Relaxed point defects in ScP2Al (P3m1)

Each is one defect in a periodic cell, named by the atoms that it adds and removes. Nearby atoms may have rearranged, and its site needn't be the most stable one. Unless it was free, the lattice is the bulk crystal's, which may come from another functional.

One P vacancy (Al12P23Sc12, charge +3), loosely relaxed in r2SCAN:
47
Lattice="7.6316 0 -6.4178 -3.8158 6.6092 -6.4178 3.8158 6.6092 6.4178" pbc="T T T"
Al 1.877 5.497 -9.188
Al 5.702 5.501 -9.184
Al 3.805 8.819 -8.79
P 3.784 4.407 -8.206
P 1.889 7.703 -8.195
P 5.728 7.714 -8.202
Sc 5.532 3.425 -6.556
Sc 1.893 3.314 -6.294
Sc -0.057 6.616 -6.305
Sc 7.668 6.568 -6.317
Sc 3.8 6.595 -6.244
Sc 1.895 9.945 -6.243
Sc 5.759 9.911 -6.232
P 5.765 5.413 -5.058
P 3.924 2.247 -5.047
P 1.859 5.519 -5.026
P -1.988 5.564 -5.041
P -0.111 8.843 -5.048
P 3.816 8.818 -5.011
P 7.657 8.759 -5.018
P 5.793 12.206 -5.047
Al -0.007 2.203 -2.751
Al 3.808 2.224 -2.773
Al 1.888 5.546 -2.756
Al 5.712 5.538 -2.78
Al 9.549 5.501 -2.773
Al 0.014 8.809 -2.771
Al 3.805 8.819 -2.729
Al 7.6 8.785 -2.749
Al 1.936 12.116 -2.744
P 3.82 4.431 -1.794
P 7.62 4.433 -1.786
P -0.001 11.002 -1.78
P 1.895 1.126 -1.731
P -0.014 4.39 -1.734
P 1.886 7.728 -1.745
P 5.708 7.701 -1.747
P 9.556 7.714 -1.735
P 3.822 11.021 -1.741
Sc 2.104 3.424 -0.138
Sc -0.002 13 -0.123
Sc 3.842 6.625 0.115
Sc 7.651 6.654 0.111
Sc 1.917 9.894 0.13
P 1.911 5.412 1.367
P 5.754 5.547 1.404
P 3.828 8.808 1.402

One P vacancy (Al12P23Sc12, charge -3), relaxed in r2SCAN:
47
Lattice="7.6316 0 -6.4178 -3.8158 6.6092 -6.4178 3.8158 6.6092 6.4178" pbc="T T T"
Sc 3.865 6.592 -12.689
Al 1.885 5.504 -9.18
Al 5.729 5.874 -8.945
Al 4.143 8.618 -8.934
P 3.772 4.366 -8.206
P 1.83 7.689 -8.145
Sc 3.813 6.601 -6.501
Sc 5.717 9.938 -6.473
Sc 1.951 3.307 -6.36
Sc 5.786 3.267 -6.279
Sc 1.861 9.9 -6.285
Sc -0.008 6.649 -6.24
P 1.953 5.502 -5.056
P 5.733 5.55 -5.131
P 3.851 8.785 -5.129
P 7.598 8.784 -5.133
P 5.698 12.107 -5.063
P 3.823 2.182 -5.044
P 7.662 2.176 -4.887
P -1.899 5.504 -4.889
P -0.013 8.811 -4.881
Al 3.813 2.182 -2.752
Al 1.906 5.498 -2.754
Al 5.742 5.512 -2.819
Al 9.536 5.513 -2.751
Al 3.797 8.796 -2.82
Al 7.616 8.829 -2.823
Al 0.017 2.213 -2.75
Al 1.886 12.124 -2.748
Al -0.341 8.627 -2.521
P 1.91 1.107 -1.752
P 3.836 4.396 -1.791
P 7.598 4.445 -1.78
P 1.957 7.709 -1.776
P 5.725 7.716 -1.829
P 9.531 7.74 -1.79
P 3.785 10.994 -1.8
P 0.033 4.358 -1.732
P 0.019 11.072 -1.735
Sc 0.033 6.601 -0.066
Sc 3.804 6.637 0.044
Sc 7.624 6.575 0.03
Sc 1.883 3.281 0.141
Sc 1.907 9.962 0.12
P 1.906 5.52 1.365
P 5.716 5.523 1.378
P 3.833 8.819 1.372

One P vacancy (Al12P23Sc12, charge +1), relaxed in r2SCAN:
47
Lattice="7.6316 0 -6.4178 -3.8158 6.6092 -6.4178 3.8158 6.6092 6.4178" pbc="T T T"
Al 1.895 5.517 -9.149
Al 5.726 5.534 -9.138
P 3.825 4.39 -8.156
P 1.957 7.731 -8.234
P 5.66 7.758 -8.238
Sc 5.635 3.363 -6.38
Sc 7.633 13.122 -6.369
Sc 1.911 3.319 -6.274
Sc -0.003 6.633 -6.326
Sc 7.628 6.602 -6.324
Sc 3.813 6.663 -6.344
Sc 1.949 9.906 -6.34
Sc 5.697 9.889 -6.348
P 3.875 2.2 -5.008
P 1.903 5.54 -5.028
P 5.721 5.477 -5.032
P -1.925 5.556 -5.009
P -0.036 8.834 -5.029
P 3.818 8.823 -5.006
P 7.619 8.793 -5.026
P 5.76 12.126 -5.026
Al 7.617 2.203 -3.251
Al -0.007 2.206 -2.724
Al 3.824 2.187 -2.721
Al 1.893 5.526 -2.744
Al 5.729 5.512 -2.735
Al 9.511 5.511 -2.723
Al -0.015 8.808 -2.734
Al 3.807 8.815 -2.725
Al 7.614 8.8 -2.741
Al 1.92 12.121 -2.735
P 7.62 4.353 -1.819
P 1.891 1.116 -1.709
P -0.003 4.39 -1.708
P 3.79 4.411 -1.747
P 1.894 7.722 -1.735
P 5.71 7.707 -1.735
P 9.55 7.73 -1.709
P -0.004 11.042 -1.734
P 3.816 11.016 -1.733
Sc 2.003 3.364 0.028
Sc 3.825 6.614 0.14
Sc 7.64 6.603 0.111
Sc 1.906 9.913 0.143
P 1.887 5.471 1.402
P 5.739 5.497 1.401
P 3.826 8.816 1.418

One P vacancy (Al12P23Sc12, charge -1), loosely relaxed in r2SCAN:
47
Lattice="7.6316 0 -6.4178 -3.8158 6.6092 -6.4178 3.8158 6.6092 6.4178" pbc="T T T"
Al 1.91 5.522 -9.158
Al 5.723 5.544 -9.152
P 3.829 4.395 -8.162
P 1.958 7.734 -8.219
P 5.682 7.747 -8.201
Sc 7.631 0.116 -6.366
Sc 5.816 3.266 -6.366
Sc 1.912 9.898 -6.355
Sc 1.941 3.297 -6.26
Sc 0.005 6.637 -6.32
Sc 3.855 6.638 -6.338
Sc 7.622 6.595 -6.312
Sc 5.691 9.932 -6.329
P 3.91 2.2 -5.036
P 5.745 5.439 -5.015
P 1.926 5.53 -5.035
P -1.95 5.598 -5.025
P -0.059 8.825 -5.028
P 3.812 8.823 -5.012
P 7.613 8.808 -5.025
P 5.776 12.169 -5.036
Al 7.637 2.207 -3.216
Al 1.893 5.524 -2.752
Al 0.001 2.213 -2.678
Al 3.833 2.178 -2.748
Al 5.713 5.491 -2.716
Al 9.494 5.497 -2.73
Al -0.023 8.819 -2.731
Al 3.807 8.819 -2.728
Al 7.609 8.806 -2.74
Al 1.902 12.109 -2.746
P 1.929 1.094 -1.763
P -0.008 4.441 -1.761
P 7.616 4.362 -1.775
P 3.769 4.388 -1.75
P 1.897 7.727 -1.736
P 5.705 7.709 -1.736
P 9.52 7.708 -1.746
P -0.01 11.041 -1.73
P 3.821 11.022 -1.749
Sc 1.836 3.26 0.068
Sc 3.799 6.591 0.142
Sc 7.643 6.598 0.082
Sc 1.892 9.956 0.163
P 1.866 5.436 1.399
P 5.732 5.49 1.387
P 3.82 8.81 1.435

One P vacancy (Al12P23Sc12, charge -2, atomic moments summing to 0.4 μB), relaxed in r2SCAN:
47
Lattice="7.6316 0 -6.4178 -3.8158 6.6092 -6.4178 3.8158 6.6092 6.4178" pbc="T T T"
Sc 3.87 6.59 -12.678
Al 1.912 5.518 -9.164
Al 5.826 5.759 -8.975
Al 4.127 8.778 -8.987
P 3.815 4.388 -8.209
P 1.907 7.716 -8.158
Sc 3.802 6.59 -6.461
Sc 1.942 3.301 -6.361
Sc 5.707 9.98 -6.436
Sc 5.771 3.275 -6.287
Sc -0.013 6.625 -6.256
Sc 1.859 9.901 -6.283
P 1.95 5.497 -5.055
P 5.73 5.547 -5.121
P 3.844 8.788 -5.125
P 7.586 8.778 -5.135
P 3.821 2.193 -5.039
P 5.708 12.126 -5.04
P 7.661 2.18 -4.914
P -1.886 5.487 -4.909
P -0.026 8.794 -4.898
Al 0.028 2.184 -2.759
Al 3.835 2.176 -2.75
Al 1.914 5.492 -2.756
Al 5.722 5.534 -2.814
Al 3.769 8.805 -2.819
Al 7.616 8.838 -2.827
Al 1.88 12.098 -2.751
Al 9.531 5.53 -2.739
Al -0.402 8.625 -2.573
P 1.918 1.072 -1.752
P 3.838 4.393 -1.786
P 7.581 4.486 -1.758
P 1.888 7.71 -1.791
P 5.697 7.74 -1.822
P 9.529 7.746 -1.784
P 3.795 11 -1.796
P 0.065 4.325 -1.73
P -0.008 11.035 -1.743
Sc 0.044 6.574 -0.038
Sc 1.893 3.287 0.138
Sc 3.801 6.621 0.06
Sc 7.625 6.592 0.059
Sc 1.902 9.938 0.11
P 1.906 5.513 1.381
P 5.71 5.519 1.379
P 3.832 8.814 1.366

One P vacancy (Al12P23Sc12, charge -4, atomic moments summing to 0.5 μB), loosely relaxed in r2SCAN:
47
Lattice="7.6316 0 -6.4178 -3.8158 6.6092 -6.4178 3.8158 6.6092 6.4178" pbc="T T T"
Sc 3.861 6.586 -12.69
Al 1.883 5.504 -9.173
Al 5.703 5.932 -8.939
Al 4.195 8.577 -8.93
P 3.775 4.375 -8.206
P 1.835 7.681 -8.153
Sc 3.847 6.638 -6.515
Sc 5.707 9.916 -6.496
Sc 1.962 3.314 -6.356
Sc 5.799 3.28 -6.279
Sc 0.002 6.644 -6.272
Sc 1.867 9.871 -6.285
P 1.969 5.508 -5.063
P 5.735 5.553 -5.11
P 3.852 8.791 -5.1
P 7.603 8.801 -5.125
P 5.699 12.092 -5.054
P 3.831 2.178 -5.048
P 7.655 2.178 -4.891
P -1.891 5.526 -4.893
P -0.021 8.796 -4.892
Al 0.012 2.226 -2.756
Al 3.819 2.178 -2.754
Al 1.906 5.498 -2.761
Al 5.749 5.503 -2.805
Al 3.783 8.792 -2.798
Al 7.619 8.837 -2.819
Al 9.534 5.514 -2.743
Al 1.876 12.115 -2.749
Al -0.386 8.609 -2.526
P 1.906 1.109 -1.764
P 3.832 4.396 -1.792
P 7.61 4.433 -1.777
P 1.942 7.701 -1.773
P 5.732 7.715 -1.821
P 9.532 7.746 -1.794
P 3.773 10.992 -1.79
P 0.022 4.374 -1.745
P 0.012 11.058 -1.741
Sc 0.024 6.615 -0.058
Sc 3.794 6.63 0.038
Sc 7.628 6.554 0.034
Sc 1.876 3.277 0.14
Sc 1.909 9.999 0.12
P 1.908 5.518 1.374
P 5.709 5.51 1.374
P 3.834 8.82 1.364

One Sc vacancy (Al12P24Sc11, charge -3), relaxed in r2SCAN:
47
Lattice="7.6316 0 -6.4178 -3.8158 6.6092 -6.4178 3.8158 6.6092 6.4178" pbc="T T T"
Al 1.894 5.51 -9.213
Al 5.715 5.497 -9.199
Al 3.815 8.82 -9.209
P 3.798 4.41 -8.183
P 1.909 7.718 -8.18
P 5.72 7.703 -8.18
Sc 5.821 3.238 -6.284
Sc 1.921 3.303 -6.32
Sc -0.087 6.57 -6.295
Sc 3.825 6.614 -6.35
Sc 7.638 6.617 -6.32
Sc 1.906 9.919 -6.319
Sc 5.747 10.013 -6.297
P 3.842 2.223 -5.054
P 1.929 5.509 -5.05
P 0.021 8.788 -5.054
P 3.822 8.81 -5.051
P 7.613 8.814 -5.052
P 7.652 2.128 -5.035
P -1.943 5.537 -5.027
P 5.727 5.51 -5.047
P 5.795 12.148 -5.041
Al 3.813 2.19 -2.777
Al 1.906 5.495 -2.764
Al 5.726 5.519 -2.763
Al -0.019 8.815 -2.778
Al 3.79 8.815 -2.764
Al 7.629 8.819 -2.775
Al 0.002 2.157 -2.71
Al 9.565 5.538 -2.715
Al 1.857 12.134 -2.71
P 1.959 1.129 -1.789
P 0.008 4.4 -1.755
P 3.824 4.413 -1.775
P 7.626 4.422 -1.759
P 1.9 7.696 -1.775
P 5.698 7.723 -1.779
P 9.479 7.748 -1.786
P -0.016 10.954 -1.791
P 3.796 11.011 -1.758
Sc 3.831 6.614 0.124
Sc 1.854 3.243 0.154
Sc 7.738 6.587 0.151
Sc 1.885 10.01 0.156
P 1.916 5.515 1.398
P 5.736 5.507 1.402
P 3.827 8.814 1.401

One Sc vacancy (Al12P24Sc11, charge -2, atomic moments summing to 0.5 μB), relaxed in r2SCAN:
47
Lattice="7.6316 0 -6.4178 -3.8158 6.6092 -6.4178 3.8158 6.6092 6.4178" pbc="T T T"
Al 1.887 5.503 -9.216
Al 5.698 5.517 -9.162
Al 3.831 8.807 -9.196
P 3.795 4.408 -8.174
P 1.919 7.716 -8.185
P 5.725 7.711 -8.156
Sc 5.812 3.198 -6.297
Sc 1.91 3.31 -6.33
Sc -0.057 6.627 -6.344
Sc 3.819 6.603 -6.324
Sc 7.636 6.608 -6.32
Sc 1.925 9.924 -6.323
Sc 5.737 10.021 -6.292
P 3.837 2.219 -5.06
P 0.036 8.797 -5.052
P 7.72 2.03 -5.043
P 1.878 5.513 -5.045
P 5.741 5.464 -5.043
P -2.002 5.629 -5.023
P 3.828 8.805 -5.04
P 7.608 8.813 -5.049
P 5.841 12.165 -5.044
Al 3.82 2.195 -2.782
Al 1.906 5.502 -2.756
Al 5.724 5.521 -2.757
Al -0.014 8.816 -2.771
Al 3.798 8.815 -2.753
Al 7.627 8.818 -2.77
Al -0.006 2.155 -2.715
Al 9.569 5.533 -2.714
Al 1.861 12.135 -2.717
P 1.96 1.135 -1.8
P -0.004 4.399 -1.772
P 3.822 4.415 -1.774
P 7.629 4.411 -1.775
P 1.901 7.704 -1.765
P 5.704 7.718 -1.765
P 9.478 7.74 -1.784
P -0.011 10.958 -1.787
P 3.789 11.016 -1.749
Sc 1.908 3.244 0.116
Sc 3.819 6.62 0.135
Sc 1.835 9.999 0.122
Sc 7.742 6.573 0.154
P 1.903 5.485 1.398
P 5.733 5.516 1.4
P 3.79 8.863 1.398

One Al vacancy (Al11P24Sc12, charge -3), relaxed in r2SCAN:
47
Lattice="7.6316 0 -6.4178 -3.8158 6.6092 -6.4178 3.8158 6.6092 6.4178" pbc="T T T"
Sc 3.822 6.7 -12.689
Al 1.89 5.569 -9.158
Al 5.731 5.567 -9.143
P 3.804 4.412 -8.193
P 1.806 7.654 -8.071
P 5.807 7.664 -8.079
Sc 3.845 6.651 -6.415
Sc 1.936 9.881 -6.415
Sc 5.682 9.911 -6.418
Sc 1.943 3.3 -6.32
Sc 5.814 3.258 -6.263
Sc 0.028 6.626 -6.312
Sc 7.605 6.625 -6.314
P 3.821 8.812 -5.058
P 7.616 8.844 -5.051
P 3.817 2.207 -5.02
P 7.64 2.196 -4.986
P -1.901 5.503 -5.018
P 1.954 5.511 -5.049
P 5.711 5.522 -5.025
P 0.035 8.82 -5.026
P 5.727 12.089 -5.032
Al -0.006 2.203 -2.759
Al 1.913 5.496 -2.766
Al 3.809 8.813 -2.773
Al 7.625 8.827 -2.767
Al 1.879 12.107 -2.769
Al 3.854 2.154 -2.729
Al 5.776 5.483 -2.736
Al 9.472 5.497 -2.731
Al -0.053 8.772 -2.736
P 1.885 1.089 -1.791
P 0.007 4.399 -1.788
P 3.81 4.4 -1.775
P 1.931 7.707 -1.778
P 5.709 7.732 -1.783
P 9.536 7.735 -1.788
P -0.014 11.012 -1.776
P 3.79 11.001 -1.785
P 7.63 4.514 -1.657
Sc 3.801 6.593 0.093
Sc 7.638 6.578 0.108
Sc 1.898 9.948 0.093
Sc 1.835 3.259 0.154
P 1.919 5.511 1.395
P 5.71 5.475 1.368
P 3.818 8.815 1.364

One interstitial P atom (Al12P25Sc12, charge +1, atomic moments summing to 1.1 μB), relaxed in r2SCAN:
49
Lattice="7.6316 0 -6.4178 -3.8158 6.6092 -6.4178 3.8158 6.6092 6.4178" pbc="T T T"
P 3.823 6.615 -10.719
Al 1.887 5.507 -9.045
Al 5.705 5.495 -9.048
Al 3.817 8.805 -9.049
P 3.793 4.375 -8.111
P 1.885 7.728 -8.116
P 5.743 7.711 -8.117
Sc 5.702 3.266 -6.356
Sc 1.9 3.307 -6.264
Sc 7.654 6.591 -6.273
Sc -0.013 6.66 -6.332
Sc 1.918 9.93 -6.289
Sc 5.778 9.899 -6.327
Sc 3.831 6.613 -6.218
P 3.832 2.198 -5.029
P 7.648 2.154 -4.969
P 5.759 5.436 -5.008
P -1.945 5.529 -4.965
P 1.859 5.525 -5.007
P -0.007 8.817 -5.02
P 7.646 8.81 -5.017
P 3.861 8.86 -5.001
P 5.754 12.146 -4.959
Al -0.003 2.218 -2.762
Al 3.84 2.224 -2.754
Al 9.511 5.481 -2.786
Al 1.93 12.113 -2.763
Al 1.898 5.5 -2.727
Al 5.722 5.504 -2.725
Al -0.003 8.766 -2.746
Al 3.796 8.806 -2.722
Al 7.575 8.815 -2.741
P 1.935 1.124 -1.809
P 3.817 4.405 -1.752
P 9.505 7.712 -1.816
P -0.001 10.994 -1.813
P -0.003 4.393 -1.734
P 7.645 4.418 -1.732
P 1.896 7.702 -1.736
P 5.705 7.708 -1.741
P 3.794 11.01 -1.719
Sc 1.955 3.271 0.038
Sc 7.644 6.661 0.045
Sc 3.84 6.604 0.124
Sc 1.86 9.899 0.053
P 1.925 5.444 1.365
P 5.786 5.533 1.387
P 3.767 8.835 1.383
Sc 3.805 6.617 6.087

One interstitial P atom (Al12P25Sc12, charge +3), loosely relaxed in r2SCAN:
49
Lattice="7.6316 0 -6.4178 -3.8158 6.6092 -6.4178 3.8158 6.6092 6.4178" pbc="T T T"
P 3.84 6.604 -10.699
Al 1.881 5.504 -9.021
Al 5.722 5.496 -9.014
Al 3.811 8.815 -9.031
P 3.799 4.385 -8.089
P 1.888 7.724 -8.09
P 5.734 7.719 -8.09
Sc 5.647 3.29 -6.31
Sc 0.026 6.679 -6.301
Sc 5.784 9.858 -6.301
Sc 1.879 3.317 -6.233
Sc 3.822 6.613 -6.181
Sc 7.646 6.57 -6.237
Sc 1.944 9.932 -6.244
P 7.644 2.103 -4.964
P 3.81 2.193 -4.987
P 5.747 5.424 -4.965
P 1.844 5.53 -4.961
P 0.014 8.824 -4.986
P 7.649 8.802 -4.988
P 3.885 8.87 -4.959
P -1.967 5.54 -4.942
P 5.808 12.17 -4.947
Al 3.844 2.237 -2.715
Al -0.01 2.251 -2.744
Al 1.901 5.505 -2.682
Al 5.711 5.503 -2.685
Al 9.488 5.47 -2.748
Al 0.01 8.755 -2.713
Al 3.805 8.807 -2.681
Al 7.569 8.827 -2.717
Al 1.942 12.094 -2.74
P 1.912 1.111 -1.771
P 9.511 7.712 -1.777
P -0.002 10.999 -1.772
P -0.001 4.391 -1.673
P 3.808 4.409 -1.699
P 7.632 4.411 -1.685
P 1.908 7.702 -1.691
P 5.712 7.704 -1.697
P 3.795 11.014 -1.672
Sc 1.99 3.286 0.078
Sc 7.605 6.682 0.072
Sc 1.861 9.857 0.078
Sc 3.832 6.601 0.165
P 1.926 5.431 1.41
P 5.808 5.536 1.416
P 3.753 8.839 1.413
Sc 3.793 6.617 6.024

One interstitial P atom (Al12P25Sc12, charge -1, atomic moments summing to 1 μB), relaxed in r2SCAN:
49
Lattice="7.6316 0 -6.4178 -3.8158 6.6092 -6.4178 3.8158 6.6092 6.4178" pbc="T T T"
P 3.815 6.662 -10.731
Al 1.901 5.569 -9.072
Al 5.7 5.553 -9.066
Al 3.819 8.841 -9.062
P 3.796 4.426 -8.128
P 1.876 7.78 -8.127
P 5.752 7.762 -8.124
Sc 5.729 3.277 -6.374
Sc -0.042 6.681 -6.364
Sc 5.774 9.996 -6.378
Sc 1.926 3.331 -6.298
Sc 7.65 6.686 -6.299
Sc 1.899 9.969 -6.319
Sc 3.83 6.647 -6.248
P 3.845 2.223 -5.052
P 7.644 2.241 -4.971
P -1.897 5.543 -4.971
P 5.763 5.497 -5.045
P 1.867 5.551 -5.037
P -0.018 8.848 -5.038
P 3.845 8.894 -5.048
P 7.635 8.888 -5.04
P 5.708 12.167 -4.979
Al -0.002 2.264 -2.797
Al 3.835 2.264 -2.774
Al 1.902 5.542 -2.756
Al 5.72 5.549 -2.763
Al 9.527 5.544 -2.783
Al -0.005 8.82 -2.761
Al 3.797 8.856 -2.769
Al 7.594 8.872 -2.762
Al 1.916 12.165 -2.795
P 0.006 11.034 -1.854
P 1.93 1.174 -1.836
P 0.003 4.441 -1.76
P 3.816 4.454 -1.782
P 7.641 4.469 -1.762
P 1.905 7.744 -1.783
P 5.706 7.754 -1.786
P 9.517 7.783 -1.844
P 3.798 11.059 -1.771
Sc 1.929 3.311 0.033
Sc 7.679 6.67 0.008
Sc 1.852 10.004 0.022
Sc 3.824 6.67 0.096
P 5.76 5.58 1.348
P 3.778 8.888 1.343
P 1.916 5.513 1.357
Sc 3.792 6.622 6.149

One interstitial P atom (Al12P25Sc12, charge -3), relaxed in r2SCAN:
49
Lattice="7.6316 0 -6.4178 -3.8158 6.6092 -6.4178 3.8158 6.6092 6.4178" pbc="T T T"
P 3.829 6.598 -10.702
Al 1.907 5.518 -9.059
Al 5.697 5.5 -9.021
Al 3.821 8.788 -8.995
P 3.789 4.378 -8.099
P 1.864 7.72 -8.101
P 5.776 7.698 -8.095
Sc -0.066 6.631 -6.373
Sc 5.769 9.992 -6.419
Sc 5.745 3.185 -6.334
Sc 1.927 3.268 -6.264
Sc 7.637 6.665 -6.256
Sc 1.916 9.925 -6.325
Sc 3.816 6.625 -6.242
P 3.844 2.156 -5.019
P 5.741 5.448 -5.026
P 1.867 5.496 -5.021
P -0.014 8.795 -5.019
P 3.849 8.855 -5.035
P 7.622 8.862 -5.025
P 5.723 12.112 -4.966
P 7.653 2.181 -4.905
P -1.883 5.489 -4.923
Al 0.002 2.232 -2.766
Al 3.796 8.807 -2.754
Al 3.823 2.216 -2.74
Al 1.906 5.494 -2.737
Al 5.719 5.512 -2.739
Al 9.525 5.504 -2.704
Al -0.005 8.754 -2.74
Al 7.603 8.833 -2.746
Al 1.908 12.116 -2.739
P 0.008 10.959 -1.853
P 1.923 1.15 -1.803
P 3.813 4.413 -1.758
P 1.916 7.688 -1.769
P 5.714 7.719 -1.778
P 9.521 7.771 -1.819
P 3.811 11.005 -1.764
P 0.019 4.405 -1.73
P 7.619 4.428 -1.737
Sc 7.721 6.584 0.004
Sc 1.823 10.014 0.022
Sc 1.929 3.253 0.068
Sc 3.824 6.61 0.141
P 1.907 5.475 1.418
P 5.772 5.532 1.39
P 3.759 8.841 1.368
Sc 3.786 6.533 6.161

One interstitial P atom (Al12P25Sc12, charge -2, atomic moments summing to 0.5 μB), relaxed in r2SCAN:
49
Lattice="7.6316 0 -6.4178 -3.8158 6.6092 -6.4178 3.8158 6.6092 6.4178" pbc="T T T"
P 3.812 6.665 -10.721
Al 1.907 5.572 -9.073
Al 5.701 5.551 -9.069
Al 3.818 8.839 -9.046
P 3.799 4.437 -8.126
P 1.871 7.781 -8.122
P 5.764 7.758 -8.13
Sc 5.729 3.267 -6.381
Sc -0.042 6.67 -6.367
Sc 5.776 10.012 -6.398
Sc 1.932 3.327 -6.303
Sc 3.832 6.65 -6.255
Sc 7.647 6.7 -6.291
P 3.848 8.901 -5.059
P 3.841 2.218 -5.045
P 7.631 2.239 -4.954
P -1.886 5.537 -4.972
P 1.876 5.546 -5.034
P 5.755 5.496 -5.043
P -0.02 8.845 -5.039
P 7.628 8.894 -5.031
P 5.712 12.172 -4.981
Al 0 2.265 -2.8
Al 3.827 2.257 -2.769
Al 1.907 5.537 -2.751
Al 5.719 5.548 -2.76
Al 9.526 5.546 -2.764
Al 0.003 8.813 -2.759
Al 3.799 8.851 -2.777
Al 7.602 8.875 -2.752
Al 1.915 12.162 -2.794
P 0.009 11.03 -1.866
P 1.92 1.176 -1.83
P 0.006 4.445 -1.765
P 3.816 4.451 -1.781
P 7.633 4.475 -1.758
P 1.914 7.743 -1.786
P 5.704 7.758 -1.791
P 9.524 7.796 -1.844
P 3.802 11.056 -1.785
Sc 1.915 3.312 0.041
Sc 7.693 6.665 -0.004
Sc 1.839 10.018 0.018
Sc 5.711 3.362 0.089
Sc 3.821 6.671 0.09
P 5.762 5.58 1.347
P 3.774 8.881 1.339
P 1.913 5.517 1.37
Sc 3.782 6.603 6.151

One interstitial Sc atom (Al12P24Sc13, charge +3), relaxed in r2SCAN:
49
Lattice="7.6316 0 -6.4178 -3.8158 6.6092 -6.4178 3.8158 6.6092 6.4178" pbc="T T T"
Al 1.897 5.499 -9.205
Al 5.708 5.314 -9.147
Al 3.64 8.92 -9.149
P 5.721 7.714 -8.257
P 3.775 4.373 -8.193
P 1.877 7.701 -8.185
Sc 0.114 6.519 -6.474
Sc 5.61 3.355 -6.389
Sc 2.004 9.989 -6.385
Sc 1.905 3.271 -6.319
Sc 3.789 6.601 -6.319
Sc 7.651 6.596 -6.316
Sc 5.734 9.943 -6.314
P 7.556 2.263 -5.087
P -1.91 5.412 -5.081
P 1.899 5.492 -5.055
P 5.721 5.508 -5.071
P 3.82 8.812 -5.07
P 7.639 8.814 -5.067
P 0.09 8.853 -5.084
P 5.731 12.136 -5.058
P 3.829 2.204 -5.024
Sc -1.911 7.716 -4.349
Al 0.003 2.168 -2.757
Al 3.777 2.21 -2.754
Al 1.91 5.51 -2.785
Al 5.698 5.542 -2.793
Al 9.524 5.512 -2.792
Al 3.849 8.81 -2.792
Al 7.6 8.781 -2.791
Al 1.922 12.139 -2.756
Al 0.17 8.899 -2.729
P 0.012 4.384 -1.769
P 3.817 4.419 -1.782
P 7.614 4.455 -1.781
P 1.947 7.699 -1.773
P 5.716 7.71 -1.772
P 9.518 7.711 -1.782
P -0.003 11.044 -1.771
P 3.817 11.004 -1.78
P 1.902 1.101 -1.723
Sc 1.927 3.452 -0.067
Sc 11.316 6.558 -0.067
Sc 1.935 9.797 0.034
Sc 3.863 6.611 0.093
Sc 7.615 6.635 0.093
P 1.933 5.507 1.353
P 5.741 5.502 1.39
P 3.817 8.805 1.39

One interstitial Sc atom (Al12P24Sc13, charge +2, atomic moments summing to 0.6 μB), relaxed in r2SCAN:
49
Lattice="7.6316 0 -6.4178 -3.8158 6.6092 -6.4178 3.8158 6.6092 6.4178" pbc="T T T"
Al 1.895 5.5 -9.199
Al 5.698 5.319 -9.129
Al 3.637 8.914 -9.141
P 3.771 4.363 -8.195
P 1.88 7.698 -8.193
P 5.698 7.7 -8.217
Sc 0.093 6.569 -6.475
Sc 5.624 3.341 -6.389
Sc 1.905 3.281 -6.317
Sc 3.786 6.595 -6.321
Sc 7.656 6.595 -6.315
Sc 5.729 9.941 -6.321
P 7.567 2.264 -5.078
P -1.904 5.419 -5.068
P 1.888 5.501 -5.054
P 5.729 5.5 -5.074
P 3.82 8.806 -5.076
P 7.644 8.817 -5.068
P 0.104 8.865 -5.084
P 5.728 12.132 -5.054
P 3.827 2.2 -5.028
Sc -1.894 7.724 -4.309
Al -0.001 2.173 -2.765
Al 3.786 2.212 -2.753
Al 1.909 5.507 -2.785
Al 5.7 5.54 -2.796
Al 9.533 5.513 -2.79
Al 3.838 8.811 -2.798
Al 7.6 8.777 -2.79
Al 1.923 12.132 -2.771
Al 0.158 8.899 -2.731
P 1.9 1.099 -1.752
P 0.012 4.382 -1.767
P 3.825 4.423 -1.797
P 7.619 4.456 -1.786
P 1.94 7.701 -1.778
P 5.712 7.712 -1.777
P 9.524 7.713 -1.784
P 0.005 11.047 -1.769
P 3.813 11.004 -1.784
Sc 1.949 3.412 -0.067
Sc 5.791 3.365 0.026
Sc 11.34 6.563 -0.043
Sc 1.931 9.82 0.031
Sc 3.853 6.612 0.09
Sc 7.621 6.625 0.086
P 1.938 5.496 1.354
P 5.734 5.51 1.377
P 3.815 8.811 1.382

One interstitial Al atom (Al13P24Sc12, charge +3), loosely relaxed in r2SCAN:
49
Lattice="7.6316 0 -6.4178 -3.8158 6.6092 -6.4178 3.8158 6.6092 6.4178" pbc="T T T"
Al 1.898 5.494 -9.158
Al 5.713 5.351 -9.095
Al 3.67 8.894 -9.098
P 5.715 7.715 -8.336
P 3.79 4.368 -8.156
P 1.874 7.696 -8.147
Sc 5.665 3.326 -6.354
Sc 0.088 6.539 -6.389
Sc 1.952 9.96 -6.354
Sc 1.914 3.276 -6.289
Sc 3.78 6.588 -6.298
Sc 7.674 6.592 -6.296
Sc 5.727 9.957 -6.297
P 5.733 5.503 -5.058
P 3.81 8.81 -5.06
P 7.644 8.824 -5.056
P 3.849 2.208 -5
P 7.641 2.211 -4.999
P -1.913 5.51 -4.995
P 1.898 5.494 -5.015
P 0.007 8.802 -4.998
P 5.728 12.132 -5.014
Al -1.907 7.713 -4.348
Al 5.695 5.536 -2.771
Al 3.844 8.816 -2.772
Al 7.605 8.78 -2.771
Al 0.001 2.174 -2.728
Al 3.78 2.208 -2.726
Al 1.912 5.514 -2.741
Al 9.521 5.514 -2.745
Al 0.132 8.887 -2.677
Al 1.919 12.136 -2.727
P 5.714 7.711 -1.753
P 1.901 1.101 -1.696
P 0.019 4.389 -1.731
P 3.813 4.416 -1.748
P 7.603 4.444 -1.743
P 1.944 7.716 -1.737
P 9.521 7.712 -1.748
P -0.006 11.047 -1.735
P 3.814 11.006 -1.744
Sc 1.929 3.418 0.025
Sc 11.344 6.572 0.023
Sc 3.856 6.617 0.127
Sc 7.616 6.629 0.126
Sc 1.934 9.854 0.067
P 1.935 5.505 1.398
P 5.733 5.484 1.415
P 3.808 8.824 1.414
